Relaxed structures from a DFT study of Fe on Al's site in YAl3N4 (Cm)

They can include metastable forms and reference structures, such as a clean host or a free molecule. Learned potentials proposed many of the starting structures, and made any amorphous part.

A periodic cell (Al26FeN36Y9, charge -1, atomic moments summing to 3.7 μB), relaxed in r2SCAN:
72
Lattice="0 -9.8123 0 9.1326 0 5.0285 -8.6343 -4.9061 5.0669" pbc="T T T"
Y 0.007 -9.813 0.015
N 0.161 -8.115 1.285
N 0.144 -4.907 1.32
N 0.16 -1.699 1.286
Al 1.874 -8.124 2.034
Al 1.872 -1.688 2.033
Al 1.85 -4.906 2.066
Al -1.361 -8.127 2.359
Al -1.337 -4.905 2.438
Al -1.361 -1.682 2.36
N -1.289 -9.81 3.187
N 4.677 -8.183 3.43
N -1.229 -6.541 3.427
N 4.701 -4.907 3.441
N -1.23 -3.269 3.426
N 4.678 -1.63 3.428
N 1.341 -8.027 3.868
N 1.262 -4.904 3.94
N 1.337 -1.778 3.869
N -4.525 -9.812 4.008
Fe 0.501 -9.808 3.999
N 7.196 -9.812 3.972
N 7.138 -6.572 4.005
N -4.601 -6.527 3.972
N -4.603 -3.286 3.972
N 7.14 -3.241 4.005
Al -5.453 -11.44 4.506
Al -5.454 -8.185 4.506
Al 6.282 -8.188 4.48
Al 0.391 -6.523 4.454
Al -5.506 -4.907 4.483
Al 6.293 -4.907 4.49
Al 0.389 -3.287 4.454
Al 6.282 -1.625 4.479
Y -2.521 -9.816 5.02
Y 3.181 -4.91 5.022
Y -2.692 -13.08 5.07
Y 3.18 -11.44 5.059
Y 3.18 -8.188 5.059
Y -2.69 -6.546 5.072
N -2.552 -11.435 6.406
N 3.363 -9.815 6.431
N -2.552 -8.193 6.406
N 3.356 -6.532 6.379
N -2.564 -4.907 6.419
N 3.354 -3.286 6.379
N -5.778 -11.423 6.507
N -5.777 -8.201 6.508
N 5.993 -8.158 6.481
N 0.101 -6.549 6.544
N -5.821 -4.907 6.496
N 6.02 -4.905 6.511
N 0.1 -3.265 6.545
N 5.993 -1.653 6.48
N 0.085 -9.814 7
Al 5.083 -9.812 7.147
Al 5.056 -6.534 7.126
Al 5.055 -3.277 7.126
Al -0.877 -11.429 7.226
Al -0.876 -8.198 7.226
Al -0.861 -4.908 7.17
Al -4.038 -11.436 7.512
Al -4.038 -8.19 7.511
Al 1.899 -6.545 7.515
Al -4.067 -4.906 7.508
Al 1.898 -3.27 7.516
Al 1.891 -9.815 7.571
N 2.096 -11.475 8.52
N 2.095 -8.154 8.519
N 2.007 -4.908 8.494
Y 0.5 -11.415 10.015
Y 0.502 -8.21 10.016

A periodic cell (Al26FeN36Y9, charge +1, atomic moments summing to 3.7 μB), relaxed in r2SCAN:
72
Lattice="0 -9.8123 0 9.1326 0 5.0285 -8.6343 -4.9061 5.0669" pbc="T T T"
N 0.169 -8.163 1.317
N 0.144 -4.906 1.349
N 0.167 -1.651 1.316
Al 1.873 -8.173 2.034
Al 1.872 -1.64 2.028
Al 1.85 -4.907 2.089
Al -1.303 -8.119 2.416
Al -1.346 -4.907 2.445
Al -1.305 -1.695 2.415
N -1.113 -9.814 3.378
N 4.702 -8.171 3.439
N 4.717 -4.907 3.43
N 4.7 -1.644 3.439
N -1.216 -6.534 3.453
N -1.216 -3.279 3.452
N 1.241 -8.161 3.932
N 1.24 -1.648 3.928
N -4.587 -9.812 3.977
N -4.637 -6.54 3.965
N 1.296 -4.904 3.968
N -4.638 -3.273 3.965
Fe 0.426 -9.812 4.439
Al -5.502 -11.442 4.478
Al -5.505 -8.184 4.477
Al 6.323 -8.177 4.465
Al 0.376 -6.504 4.495
Al -5.519 -4.907 4.469
Al 6.326 -4.907 4.457
Al 0.374 -3.308 4.497
Al 6.322 -1.635 4.462
Y -2.64 -9.82 5.042
Y 3.191 -8.177 5.032
Y 3.237 -4.908 5.045
Y 3.188 -1.637 5.032
Y -2.724 -13.085 5.06
Y -2.723 -6.536 5.064
N -2.569 -11.431 6.393
N 3.372 -9.813 6.372
N -2.569 -8.198 6.391
N 3.368 -6.558 6.377
N -2.566 -4.907 6.408
N 3.369 -3.257 6.377
N -5.81 -11.444 6.525
N 0.096 -9.809 6.547
N -5.81 -8.183 6.524
N 6.054 -8.183 6.525
N 0.108 -6.541 6.514
N -5.811 -4.907 6.523
N 6.023 -4.906 6.499
N 0.107 -3.27 6.515
N 6.055 -1.629 6.522
Al -0.866 -11.461 7.148
Al 5.068 -9.813 7.121
Al -0.868 -8.16 7.15
Al 5.069 -6.545 7.131
Al -0.861 -4.906 7.147
Al 5.069 -3.267 7.131
Al -4.047 -11.437 7.513
Al 1.894 -9.814 7.496
Al -4.047 -8.19 7.512
Al 1.893 -6.543 7.498
Al -4.042 -4.907 7.523
Al 1.893 -3.271 7.496
N 2.022 -11.442 8.472
N 2.021 -8.186 8.47
N 2 -4.906 8.477
N -1.426 -11.453 9.013
N -1.427 -8.172 9.015
N -1.437 -4.905 9.01
Y 0.515 -11.432 10.073
Y 0.515 -8.191 10.07
Y 0.49 -4.908 10.081

A periodic cell (Al26FeN36Y9, charge +3, atomic moments summing to 1.9 μB), relaxed in r2SCAN:
72
Lattice="0 -9.8123 0 9.1326 0 5.0285 -8.6343 -4.9061 5.0669" pbc="T T T"
N 0.141 -4.904 1.348
N 0.18 -8.172 1.362
N 0.176 -1.64 1.362
Al 1.917 -8.205 1.97
Al 1.913 -1.608 1.973
Al 1.847 -4.907 2.091
Al -1.31 -8.091 2.427
Al -1.352 -4.906 2.439
Al -1.312 -1.719 2.428
N -1.05 -9.813 3.438
N 4.695 -8.168 3.449
N 4.729 -4.907 3.423
N 4.696 -1.647 3.449
N -1.209 -6.529 3.468
N -1.209 -3.283 3.469
N 1.186 -11.308 3.946
N 1.184 -8.316 3.945
N -4.659 -6.541 3.948
N -4.661 -3.27 3.949
N -4.597 -9.814 3.971
N 1.302 -4.906 3.98
Al -5.531 -4.907 4.441
Al 6.341 -4.907 4.446
Al -5.506 -11.442 4.47
Fe 0.394 -9.811 4.494
Al -5.503 -8.183 4.471
Al 6.321 -8.178 4.467
Al 0.332 -6.468 4.54
Al 0.334 -3.343 4.539
Al 6.321 -1.637 4.468
Y 3.182 -11.435 5.029
Y 9.105 -9.811 5.027
Y 3.182 -8.184 5.03
Y -8.611 -11.44 5.059
Y -2.659 -9.807 5.056
Y -8.609 -8.181 5.059
Y -2.757 -6.539 5.053
Y 3.266 -4.907 5.051
Y -2.759 -3.286 5.054
N -2.576 -11.44 6.386
N 0.098 -9.814 6.358
N 3.418 -9.812 6.356
N -2.576 -8.187 6.39
N 3.367 -6.569 6.367
N -2.558 -4.91 6.404
N 3.364 -3.242 6.368
N -5.815 -11.452 6.539
N -5.82 -8.174 6.537
N 6.08 -8.181 6.534
N 0.115 -6.539 6.509
N -5.78 -4.908 6.503
N 6.026 -4.906 6.493
N 0.114 -3.276 6.509
N 6.078 -1.631 6.535
Al -0.896 -11.533 7.144
Al 5.104 -9.812 7.123
Al -0.896 -8.094 7.146
Al 5.067 -6.546 7.124
Al 5.065 -3.266 7.123
Al -0.867 -4.908 7.154
Al -4.046 -11.437 7.52
Al 1.996 -9.813 7.523
Al -4.049 -8.188 7.519
Al 1.899 -6.54 7.495
Al -4.016 -4.907 7.536
Al 1.896 -3.274 7.496
N 2.005 -11.435 8.46
N 2.009 -8.192 8.459
N 1.975 -4.908 8.479
N -1.406 -11.455 8.997
N -1.405 -8.171 9
N -1.443 -4.907 9.009

A periodic cell (Al26FeN36Y9, charge -3, atomic moments summing to 2.2 μB), relaxed in r2SCAN:
72
Lattice="0 -9.8123 0 9.1326 0 5.0285 -8.6343 -4.9061 5.0669" pbc="T T T"
Y -0.037 -9.81 0.063
N 0.16 -8.116 1.326
N 0.114 -4.908 1.303
N 0.163 -1.697 1.322
Al 1.854 -8.139 2.122
Al 1.821 -4.905 2.057
Al 1.854 -1.671 2.122
Al -3.722 -9.812 2.237
Al -1.41 -8.102 2.315
Al -1.408 -1.713 2.313
Al -1.354 -4.907 2.435
N -1.79 -9.814 2.879
N 4.682 -8.172 3.392
N -1.247 -6.547 3.427
N 4.709 -4.908 3.417
N -1.246 -3.268 3.426
N 4.681 -1.642 3.392
N 1.395 -8.009 3.922
N 1.2 -4.904 3.912
N 1.391 -1.796 3.922
N 7.176 -9.813 3.964
N -4.638 -6.523 3.953
N 7.185 -6.548 3.958
N -4.638 -3.288 3.952
N 7.182 -3.263 3.957
N -4.438 -9.813 4.145
Al 6.275 -8.149 4.448
Al 0.397 -6.559 4.437
Al 0.399 -3.251 4.436
Al 6.273 -1.664 4.448
Al -5.445 -11.397 4.479
Al -5.444 -8.229 4.48
Al -5.546 -4.905 4.491
Al 6.303 -4.906 4.464
Y -2.313 -9.811 5.025
Fe 0.894 -9.806 4.967
Y -2.725 -6.542 5.045
Y 3.136 -4.909 4.961
Y -2.725 -3.276 5.044
Y 3.259 -11.376 5.142
Y 3.263 -8.251 5.144
N -2.58 -11.452 6.383
N -2.58 -8.176 6.385
N 6.003 -8.008 6.375
N 3.314 -6.481 6.378
N -2.583 -4.908 6.399
N 3.314 -3.335 6.374
N 6.004 -1.806 6.375
N -5.824 -11.428 6.5
N -5.822 -8.196 6.499
N -5.844 -4.906 6.507
N 6.013 -4.907 6.492
N 3.682 -9.815 6.59
N 0.076 -6.534 6.552
N 0.076 -3.277 6.551
N -0.017 -9.811 6.813
Al 5.026 -6.505 7.085
Al 5.025 -3.308 7.084
Al -0.897 -11.461 7.192
Al -0.898 -8.163 7.192
Al -0.884 -4.906 7.167
Al 1.959 -9.813 7.384
Al -4.077 -11.437 7.475
Al -4.077 -8.191 7.476
Al 1.873 -6.544 7.506
Al -4.091 -4.908 7.504
Al 1.873 -3.271 7.503
N 2.081 -11.443 8.471
N 2.08 -8.185 8.475
N 1.953 -4.907 8.526
Y 0.536 -11.436 10.014
Y 0.531 -8.192 10.015

A periodic cell (Al26FeN36Y9, charge -2, atomic moments summing to 2.9 μB), relaxed in r2SCAN:
72
Lattice="0 -9.8123 0 9.1326 0 5.0285 -8.6343 -4.9061 5.0669" pbc="T T T"
Y -0.039 -9.812 0.074
N 0.153 -8.124 1.342
N 0.125 -4.906 1.307
N 0.153 -1.686 1.342
Al 1.854 -8.151 2.114
Al 1.832 -4.905 2.06
Al 1.853 -1.657 2.115
Al -1.431 -8.11 2.312
Al -1.432 -1.7 2.311
Al -1.344 -4.906 2.44
N -1.84 -9.811 2.854
N 4.687 -8.169 3.386
N -1.24 -6.552 3.419
N 4.713 -4.907 3.43
N -1.24 -3.259 3.417
N 4.687 -1.643 3.384
N 1.389 -8.065 3.935
N 1.221 -4.903 3.916
N 1.385 -1.74 3.937
N -4.626 -6.522 3.96
N -4.627 -3.29 3.959
N -4.507 -9.811 4.098
Al 6.286 -8.153 4.429
Al 0.402 -6.568 4.433
Al 0.402 -3.241 4.432
Al 6.286 -1.662 4.427
Al -5.445 -11.422 4.509
Al -5.448 -8.203 4.509
Al -5.538 -4.907 4.498
Al 6.315 -4.908 4.464
Fe 0.692 -9.805 4.934
Y -2.709 -13.074 5.048
Y -2.386 -9.816 4.976
Y 3.141 -4.913 4.974
Y 3.268 -11.408 5.109
Y 3.268 -8.223 5.113
Y -2.709 -6.551 5.051
N -2.55 -11.431 6.384
N -2.552 -8.198 6.385
N 5.96 -8.022 6.355
N 3.315 -6.494 6.377
N -2.57 -4.906 6.392
N 3.313 -3.326 6.374
N 5.96 -1.794 6.353
N -5.811 -11.435 6.518
N 3.557 -9.818 6.528
N -5.811 -8.19 6.518
N 0.095 -6.541 6.541
N -5.834 -4.905 6.513
N 6.021 -4.906 6.494
N 0.095 -3.272 6.54
N 0.119 -9.812 6.811
Al 5.028 -6.5 7.092
Al 5.026 -3.314 7.09
Al -0.864 -11.458 7.18
Al 5.349 -9.814 7.22
Al -0.865 -8.168 7.18
Al -0.869 -4.907 7.154
Al -4.052 -11.427 7.476
Al 2.004 -9.814 7.543
Al -4.052 -8.199 7.477
Al 1.876 -6.532 7.513
Al -4.073 -4.906 7.492
Al 1.876 -3.283 7.513
N 2.083 -11.463 8.504
N 2.081 -8.165 8.505
N 1.959 -4.907 8.532
N -1.432 -11.452 9.017
N -1.432 -8.175 9.018
N -1.446 -4.907 9.017
Y 0.529 -11.442 10.044
Y 0.529 -8.181 10.046

A periodic cell (Al26FeN36Y9, atomic moments summing to 4.6 μB), relaxed in r2SCAN:
72
Lattice="0 -9.8123 0 9.1326 0 5.0285 -8.6343 -4.9061 5.0669" pbc="T T T"
N 0.159 -8.168 1.328
N 0.151 -4.908 1.341
N 0.158 -1.647 1.328
Al 1.869 -8.165 2.057
Al 1.858 -4.906 2.079
Al 1.868 -1.647 2.058
Al -1.326 -8.158 2.43
Al -1.333 -4.907 2.449
Al -1.327 -1.654 2.431
N -1.234 -9.812 3.378
N 4.706 -8.177 3.426
N -1.21 -6.54 3.439
N 4.715 -4.907 3.425
N -1.21 -3.273 3.438
N 4.706 -1.636 3.425
N 1.308 -8.126 3.919
N 1.308 -1.685 3.92
N -4.611 -9.812 3.969
N -4.629 -6.539 3.963
N 1.292 -4.906 3.951
N -4.63 -3.273 3.963
Al -5.505 -11.445 4.481
Fe 0.42 -9.812 4.468
Al -5.506 -8.18 4.481
Al 6.317 -8.179 4.461
Al 0.4 -6.525 4.467
Al -5.515 -4.907 4.476
Al 6.321 -4.906 4.459
Al 0.4 -3.288 4.466
Al 6.317 -1.633 4.46
Y -2.675 -9.814 5.047
Y 3.215 -8.174 5.04
Y 3.221 -4.908 5.034
Y 3.215 -1.64 5.04
Y -2.708 -6.539 5.051
Y -8.629 -4.908 5.064
Y -2.708 -3.276 5.051
N -2.561 -11.449 6.397
N 3.361 -9.813 6.389
N -2.561 -8.178 6.397
N 3.365 -6.542 6.38
N -2.56 -4.907 6.398
N 3.364 -3.273 6.38
N -5.804 -11.442 6.513
N -5.804 -8.183 6.513
N 6.03 -8.173 6.495
N 0.109 -6.543 6.513
N -5.812 -4.906 6.517
N 6.032 -4.905 6.498
N 0.109 -3.27 6.513
N 6.029 -1.639 6.495
N 0.092 -9.813 6.61
Al 5.07 -9.812 7.124
Al 5.068 -6.54 7.124
Al -0.857 -4.906 7.143
Al 5.068 -3.271 7.124
Al -0.865 -11.453 7.158
Al -0.865 -8.172 7.158
Al -4.043 -11.444 7.506
Al 1.883 -9.813 7.507
Al -4.043 -8.181 7.506
Al 1.888 -6.543 7.494
Al -4.042 -4.906 7.506
Al 1.888 -3.271 7.495
N 2.019 -11.451 8.483
N 2.019 -8.175 8.482
N 2.004 -4.907 8.478
N -1.433 -11.454 9.022
N -1.433 -8.169 9.023
N -1.427 -4.905 9.011
Y 0.51 -11.443 10.081
Y 0.51 -8.184 10.081

A periodic cell (Al26FeN36Y9, charge +2, atomic moments summing to 2.8 μB), relaxed in r2SCAN:
72
Lattice="0 -9.8123 0 9.1326 0 5.0285 -8.6343 -4.9061 5.0669" pbc="T T T"
N 0.144 -4.92 1.347
N 0.165 -1.661 1.337
N 0.169 -8.176 1.352
Al 1.89 -8.19 2.022
Al 1.882 -1.641 2.027
Al 1.85 -4.911 2.094
Al -1.314 -8.102 2.428
Al -1.349 -4.913 2.439
Al -1.314 -1.726 2.421
N -1.072 -9.837 3.394
N 4.7 -8.168 3.441
N 4.728 -4.906 3.418
N 4.702 -1.643 3.44
N -1.211 -6.534 3.462
N -1.215 -3.297 3.456
N 1.208 -11.437 3.939
N -4.585 -9.81 3.974
N 1.195 -8.198 3.965
N -4.646 -6.533 3.961
N 1.299 -4.909 3.972
N -4.652 -3.271 3.959
Al 6.336 -4.905 4.446
Al -5.499 -11.438 4.472
Fe 0.405 -9.816 4.475
Al -5.498 -8.179 4.477
Al 6.325 -8.177 4.457
Al 0.362 -6.486 4.525
Al -5.532 -4.904 4.464
Al 0.363 -3.325 4.506
Al 6.325 -1.635 4.459
Y -2.624 -9.805 5.037
Y 3.18 -8.173 5.027
Y 3.249 -4.904 5.043
Y 3.178 -1.634 5.021
Y 9.118 -0.007 5.024
Y -2.736 -13.077 5.051
Y -2.733 -6.531 5.057
N -2.569 -11.426 6.391
N 3.396 -9.811 6.36
N -2.572 -8.185 6.394
N 3.365 -6.554 6.379
N -2.567 -4.897 6.405
N 3.363 -3.252 6.377
N -5.815 -11.452 6.53
N 0.105 -9.79 6.463
N -5.816 -8.181 6.526
N 6.062 -8.179 6.526
N 0.104 -6.528 6.516
N -5.811 -4.911 6.526
N 6.025 -4.908 6.492
N 0.107 -3.272 6.511
N 6.06 -1.634 6.523
Al -0.876 -11.499 7.139
Al 5.087 -9.813 7.122
Al -0.874 -8.12 7.142
Al 5.065 -6.539 7.131
Al -0.867 -4.9 7.147
Al 5.065 -3.27 7.127
Al -4.048 -11.439 7.513
Al 1.954 -9.806 7.508
Al -4.051 -8.185 7.512
Al 1.889 -6.536 7.498
Al -4.034 -4.906 7.526
Al 1.887 -3.27 7.495
N 2.017 -11.432 8.464
N 2.023 -8.184 8.466
N 1.985 -4.902 8.481
N -1.411 -11.45 8.998
N -1.412 -8.17 9.002
N -1.438 -4.902 9.008
Y 0.524 -11.454 10.078
Y 0.525 -8.199 10.075

A periodic cell (Al26FeN36Y9, charge -1, atomic moments summing to 3.7 μB), relaxed in r2SCAN:
72
Lattice="0 -9.8123 0 9.1326 0 5.0285 -8.6343 -4.9061 5.0669" pbc="T T T"
Y 0.08 -9.818 0.061
N 0.1 -8.127 1.352
N 0.134 -4.91 1.366
N 0.103 -1.694 1.353
Al 1.817 -8.171 2.067
Al 1.846 -4.909 2.091
Al 1.819 -1.645 2.07
Al -1.362 -8.161 2.463
Al -1.345 -4.909 2.481
Al -1.361 -1.656 2.462
N -1.194 -9.815 3.419
N 4.748 -8.064 3.449
N 4.723 -4.909 3.426
N -1.239 -6.542 3.48
N -1.24 -3.276 3.479
N 4.75 -1.753 3.451
N 1.289 -8.173 3.944
N 1.287 -1.643 3.945
N -4.636 -9.812 3.96
N -4.649 -6.535 3.966
N 1.284 -4.907 3.963
N -4.65 -3.28 3.967
Al 6.352 -8.174 4.446
Al 6.335 -4.909 4.449
Al 6.356 -1.643 4.445
Al -5.517 -11.45 4.475
Al 0.411 -9.814 4.453
Al -5.517 -8.177 4.476
Al 0.395 -6.547 4.483
Al -5.56 -4.908 4.474
Al 0.391 -3.27 4.484
Y -2.693 -9.815 5.017
Y 3.241 -8.174 5.005
Y 3.227 -4.908 5.033
Y 3.239 -1.642 5.002
Y -2.735 -6.506 5.117
Y -2.734 -3.311 5.115
N -2.546 -11.426 6.381
N 3.367 -9.814 6.363
N -2.546 -8.203 6.381
N 3.368 -6.549 6.369
N -6.046 -4.908 6.407
N -2.416 -4.909 6.443
N 3.368 -3.266 6.37
N -5.821 -11.443 6.515
N 0.124 -9.814 6.498
N -5.821 -8.187 6.516
N 6.021 -8.175 6.512
N 0.144 -6.567 6.513
N 6.028 -4.907 6.501
N 0.143 -3.25 6.515
N 6.021 -1.64 6.511
Al -0.844 -11.442 7.126
Al 5.059 -9.814 7.117
Al -0.845 -8.185 7.127
Al 5.061 -6.544 7.132
Al 5.061 -3.27 7.132
Al -0.764 -4.909 7.185
Al -4.03 -11.419 7.498
Al 1.894 -9.813 7.473
Al -4.03 -8.21 7.5
Al 1.891 -6.556 7.478
Fe -4.084 -4.907 7.516
Al 1.891 -3.259 7.48
N 1.974 -4.909 8.433
N 2.014 -11.441 8.473
N 2.015 -8.185 8.472
N -1.395 -11.434 8.998
N -1.395 -8.196 8.999
N -1.362 -4.906 9.062
Y 0.514 -11.432 10.084
Y 0.515 -8.198 10.083

A periodic cell (Al26FeN36Y9, charge +1, atomic moments summing to 3.7 μB), relaxed in r2SCAN:
72
Lattice="0 -9.8123 0 9.1326 0 5.0285 -8.6343 -4.9061 5.0669" pbc="T T T"
Y 0.07 -0.006 0.052
N 0.14 -8.144 1.354
N 0.129 -4.91 1.354
N 0.138 -1.676 1.355
Al 1.837 -8.148 2.094
Al 1.833 -4.907 2.091
Al 1.836 -1.664 2.092
Al -1.342 -8.17 2.453
Al -1.349 -4.91 2.463
Al -1.343 -1.649 2.455
N -1.189 -9.816 3.413
N 4.751 -8.16 3.373
N 4.704 -4.906 3.434
N 4.753 -1.65 3.369
N -1.243 -6.547 3.473
N -1.244 -3.274 3.473
N -4.629 -9.814 3.948
N 1.304 -8.168 3.966
N -4.621 -6.542 3.971
N 1.272 -4.907 3.959
N -4.62 -3.274 3.973
N 1.303 -1.646 3.964
Al -5.526 -4.908 4.44
Al -5.517 -11.445 4.47
Al 0.416 -9.814 4.463
Al -5.516 -8.184 4.469
Al 6.381 -8.18 4.464
Al 0.395 -6.546 4.474
Al 6.322 -4.909 4.461
Al 0.395 -3.271 4.474
Al 6.381 -1.637 4.465
Y -2.688 -9.81 5.004
Y 3.248 -8.17 5.021
Y 3.197 -4.913 5.05
Y 3.247 -1.648 5.02
Y -2.717 -13.1 5.099
Y -2.717 -6.523 5.099
N -2.568 -11.436 6.375
N 3.354 -9.817 6.35
N -2.569 -8.187 6.375
N 3.364 -6.558 6.381
N 3.364 -3.264 6.379
N -5.818 -11.438 6.523
N 0.103 -9.814 6.502
N -5.819 -8.187 6.522
N 6.02 -8.18 6.477
N 0.096 -6.543 6.514
N -5.888 -4.906 6.503
N 6.025 -4.908 6.496
N 0.098 -3.273 6.512
N 6.019 -1.64 6.478
N -2.542 -4.905 6.563
Al -0.859 -11.438 7.131
Al 5.058 -9.816 7.109
Al -0.86 -8.19 7.131
Al 5.072 -6.544 7.124
Al 5.07 -3.275 7.125
Al -0.759 -4.908 7.213
Al -4.059 -11.403 7.469
Al 1.88 -9.816 7.476
Al -4.06 -8.223 7.469
Al 1.881 -6.562 7.486
Fe -4.061 -4.905 7.52
Al 1.883 -3.257 7.487
N 2.008 -11.445 8.472
N 2.009 -8.186 8.471
N 1.99 -4.91 8.452
N -1.423 -11.444 8.997
N -1.424 -8.184 8.997
N -1.363 -4.908 9.054
Y 0.507 -11.436 10.083
Y 0.508 -8.193 10.082

A periodic cell (Al26FeN36Y9, charge +3, atomic moments summing to 2.1 μB), relaxed in r2SCAN:
72
Lattice="0 -9.8123 0 9.1326 0 5.0285 -8.6343 -4.9061 5.0669" pbc="T T T"
Y 0.09 -9.814 0.146
N 0.102 -8.099 1.378
N 0.138 -4.91 1.425
N 0.102 -1.719 1.378
Al 1.751 -7.998 2.145
Al 1.849 -4.907 2.137
Al 1.75 -1.815 2.146
Al -1.361 -8.144 2.513
Al -1.358 -4.907 2.523
Al -1.361 -1.671 2.513
N -1.145 -9.814 3.411
N 4.932 -8.105 3.414
N 4.749 -4.908 3.431
N 4.935 -1.711 3.411
N -1.309 -6.535 3.586
N -1.31 -3.28 3.586
N -4.593 -9.81 3.939
N 1.326 -8.148 3.978
N -4.598 -6.517 3.967
N 1.282 -4.905 4.001
N -4.598 -3.288 3.965
N 1.328 -1.661 3.979
Al -5.575 -4.904 4.169
Al -5.474 -11.438 4.455
Al 0.446 -9.812 4.471
Al -5.474 -8.184 4.454
Al 6.475 -8.121 4.518
Al 0.383 -6.534 4.503
Al 6.362 -4.905 4.476
Al 0.384 -3.277 4.503
Al 6.475 -1.692 4.516
Y -2.65 -9.815 4.983
Y 3.331 -8.179 4.966
Y 3.333 -1.633 4.965
Y -8.579 -11.4 5.056
Y -8.577 -8.231 5.058
Y 3.241 -4.907 5.057
Y -2.753 -6.39 5.268
Y -2.756 -3.427 5.264
N -2.554 -11.482 6.337
N 3.389 -9.814 6.316
N -2.554 -8.15 6.337
N -6.07 -4.906 6.282
N 3.414 -6.575 6.378
N 3.415 -3.24 6.375
N 0.119 -9.812 6.489
N 6.073 -8.174 6.487
N 0.117 -6.564 6.506
N -4.755 -4.911 6.514
N 6.058 -4.906 6.499
N 0.119 -3.245 6.504
N 6.073 -1.637 6.487
N -5.793 -11.445 6.553
N -5.793 -8.18 6.553
Al -0.839 -11.418 7.128
Al 5.089 -9.812 7.097
Al -0.838 -8.207 7.129
Al 5.131 -6.55 7.122
Al 5.131 -3.261 7.122
Al 1.923 -12.965 7.43
Al 1.919 -9.813 7.447
Al 1.923 -6.659 7.432
Al -0.178 -4.904 7.4
Al -4.015 -11.395 7.484
Al -4.015 -8.234 7.483
Fe -3.632 -4.906 7.779
N 1.794 -4.906 8.3
N 2.049 -11.422 8.471
N 2.049 -8.203 8.471
N -1.356 -11.41 8.993
N -1.355 -8.214 8.993
N -1.337 -4.906 8.953

A periodic cell (Al26FeN36Y9, charge -3, atomic moments summing to 2.3 μB), relaxed in r2SCAN:
72
Lattice="0 -9.8123 0 9.1326 0 5.0285 -8.6343 -4.9061 5.0669" pbc="T T T"
N 0.121 -8.148 1.391
N 0.133 -4.912 1.398
N 0.121 -1.678 1.39
Al 1.882 -8.251 2.105
Al 1.858 -4.909 2.106
Al 1.883 -1.567 2.104
Fe 4.113 -9.816 2.546
Al -1.343 -8.166 2.497
Al -1.373 -4.911 2.493
Al -1.342 -1.657 2.498
N 4.762 -4.91 3.415
N -1.218 -9.817 3.453
N 4.834 -8.008 3.497
N -1.268 -6.525 3.493
N -1.268 -3.298 3.495
N 4.834 -1.813 3.499
N -4.649 -9.812 3.949
N -4.635 -6.546 3.914
N -4.636 -3.267 3.916
N 1.175 -11.477 3.985
N 1.176 -8.149 3.986
N 1.289 -4.907 3.984
Al -5.553 -4.907 4.343
Al -5.512 -11.459 4.464
Al 0.38 -9.814 4.49
Al -5.512 -8.167 4.463
Al 6.382 -8.186 4.463
Al 0.361 -6.533 4.506
Al 6.364 -4.907 4.451
Al 0.361 -3.282 4.507
Al 6.383 -1.631 4.465
Y 3.213 -8.239 4.89
Y 3.21 -1.573 4.887
Y -2.72 -9.814 5.024
Y 3.265 -4.905 5.027
Y -2.761 -13.117 5.14
Y -8.576 -11.443 5.091
Y -8.575 -8.194 5.09
Y -2.76 -6.509 5.14
Y -8.447 -4.912 5.13
N -6.13 -4.909 6.153
N 3.37 -6.586 6.324
N 3.371 -3.225 6.326
N -2.518 -11.411 6.393
N 3.367 -9.813 6.368
N -2.518 -8.216 6.394
N -2.463 -4.908 6.428
N -5.806 -11.438 6.514
N 0.132 -9.814 6.532
N -5.804 -8.193 6.515
N 6.061 -8.187 6.529
N 0.118 -6.564 6.526
N 6.021 -4.908 6.476
N 0.119 -3.25 6.525
N 6.06 -1.626 6.531
Al 5.061 -9.813 7.096
Al 5.061 -6.579 7.09
Al 5.062 -3.234 7.09
Al -0.828 -11.437 7.152
Al -0.827 -8.189 7.151
Al -0.822 -4.907 7.198
Al 1.888 -6.566 7.427
Al 1.888 -3.249 7.426
Al -3.993 -11.431 7.525
Al 1.908 -9.815 7.476
Al -3.994 -8.201 7.525
N 1.986 -4.907 8.334
N 2.016 -11.453 8.473
N 2.016 -8.175 8.472
N -1.344 -11.425 9.026
N -1.343 -8.202 9.026
N -1.307 -4.908 9.084

A periodic cell (Al26FeN36Y9, charge -2, atomic moments summing to 3 μB), relaxed in r2SCAN:
72
Lattice="0 -9.8123 0 9.1326 0 5.0285 -8.6343 -4.9061 5.0669" pbc="T T T"
N 0.084 -1.723 1.348
N 0.13 -8.169 1.376
N 0.139 -4.927 1.381
Al 1.813 -1.675 2.047
Al 1.874 -8.26 2.103
Al 1.856 -4.928 2.097
Al -1.336 -8.173 2.484
Al -1.354 -4.917 2.484
Al -1.369 -1.669 2.467
Fe 4.305 -9.637 2.564
N -1.201 -9.836 3.431
N 4.746 -4.892 3.422
N 4.762 -1.756 3.433
N 4.837 -7.978 3.526
N -1.255 -6.54 3.486
N -1.249 -3.293 3.486
N -4.636 -6.552 3.947
N 1.271 -1.658 3.928
N -4.639 -9.819 3.961
N 1.22 -8.171 3.967
N 1.294 -4.916 3.971
N -4.648 -3.289 3.951
Al -5.563 -4.929 4.417
Al 6.354 -4.901 4.448
Al 6.348 -1.627 4.419
Al -5.511 -11.461 4.472
Al 0.403 -9.827 4.46
Al -5.516 -8.179 4.472
Al 6.403 -8.16 4.487
Al 0.374 -6.543 4.492
Al 0.389 -3.28 4.483
Y 3.214 -8.203 4.946
Y 3.249 -1.581 4.945
Y -2.701 -9.813 5.016
Y 3.25 -4.899 5.032
Y -2.742 -13.109 5.137
Y -8.575 -11.467 5.089
Y -2.743 -6.493 5.142
Y -8.512 -4.933 5.124
N -6.091 -4.979 6.295
N 3.366 -3.235 6.343
N -2.524 -11.407 6.394
N 3.372 -9.795 6.375
N -2.533 -8.207 6.373
N 3.369 -6.556 6.351
N -5.806 -11.466 6.521
N 0.134 -9.814 6.506
N -5.818 -8.207 6.512
N 6.054 -8.178 6.53
N 0.121 -6.556 6.518
N -2.494 -4.888 6.458
N 6.024 -4.904 6.491
N 0.131 -3.246 6.51
N 6.025 -1.635 6.514
Al -0.828 -11.434 7.144
Al 5.063 -9.809 7.112
Al -0.84 -8.183 7.125
Al 5.061 -6.562 7.115
Al 5.052 -3.257 7.115
Al -0.826 -4.896 7.179
Al -4.002 -11.406 7.516
Al 1.905 -9.81 7.476
Al -4.011 -8.196 7.501
Al 1.886 -6.555 7.452
Al 1.889 -3.252 7.451
N 1.977 -4.903 8.39
N 2.019 -11.445 8.472
N 2.011 -8.175 8.474
N -1.339 -11.408 9.023
N -1.386 -8.185 8.994
N -1.338 -4.899 9.069
Y 0.511 -8.226 10.082
